Computed properties of Zr6CO2 (P-31m)

Zr6CO2 was modelled from Ti6CO2 (P-31m; itself a constructed crystal) by replacing Ti by Zr.

r2SCAN: meta-GGA DFT (our DFT code), gave the structure
HISS: hybrid DFT (our DFT code), relaxed for itself
PBEsol: plane-wave DFT (our DFT code), relaxed for itself

Computing times, on virtual CPUs of a shared AMD EPYC server
Method | k-points | One run
r2SCAN (our DFT code) | 7×7×7 | 40 s on 1 CPU
PBEsol (our DFT code) | 7×7×7 | 22 s on 1 CPU
mBEEF (VASP) | 7×7×7 | not given
r2SCAN+rVV10 (our DFT code) | 7×7×7 | 26 s on 1 CPU
HISS (our DFT code) | 7×7×7 | 49 s on 6 CPUs
One run is the wall time to compute the 9-atom cell from scratch, at fixed geometry with those k-points, plus any analysis of its bands, orbitals and charges, which differs between methods.

The formation energy's elemental references include diamond-cubic C. HISS tends to make a metal's bands too wide and its moments too large, so a GGA is often nearer to measurement. HISS is a doubly range-separated hybrid on PBE, with exact exchange only at middle range. The density of states is a broadened average over interpolated bands, and can be 20% or more from the value at the Fermi level itself.

The crystal is trigonal (P-31m). Its primitive cell in JSON:
{"lattice_angstrom": [[5.6828, 0.0, 0.0], [-2.8414, 4.9214, 0.0], [0.0, 0.0, 5.2296]], "species": ["C", "O", "O", "Zr", "Zr", "Zr", "Zr", "Zr", "Zr"], "fractional": [[0.0, 0.0, 0.0], [0.3333, 0.6667, 0.5], [0.6667, 0.3333, 0.5], [0.33, 0.0, 0.2498], [0.67, 0.0, 0.7502], [0.0, 0.33, 0.2498], [0.0, 0.67, 0.7502], [0.67, 0.67, 0.2498], [0.33, 0.33, 0.7502]]}

Property | r2SCAN | HISS | PBEsol
Formation energy (eV/atom) | −1.539 | n/a | −1.480
Volume per atom (Å³) | 16.25 | 16.04 | 15.79
Bulk modulus (GPa) | 166 | n/a | 171
Density of states at E_F (states/eV per atom) | 0.78 | 0.55 | 0.92
Shear modulus (GPa) | 70 | n/a | 70
Debye temperature from elasticity (K) | 425 | n/a | 424

It has no band gap in r2SCAN, and the states at the Fermi level are mainly Zr d. It has none in HISS either.

At 0 K, PBEsol finds no imaginary vibration at the zone centre.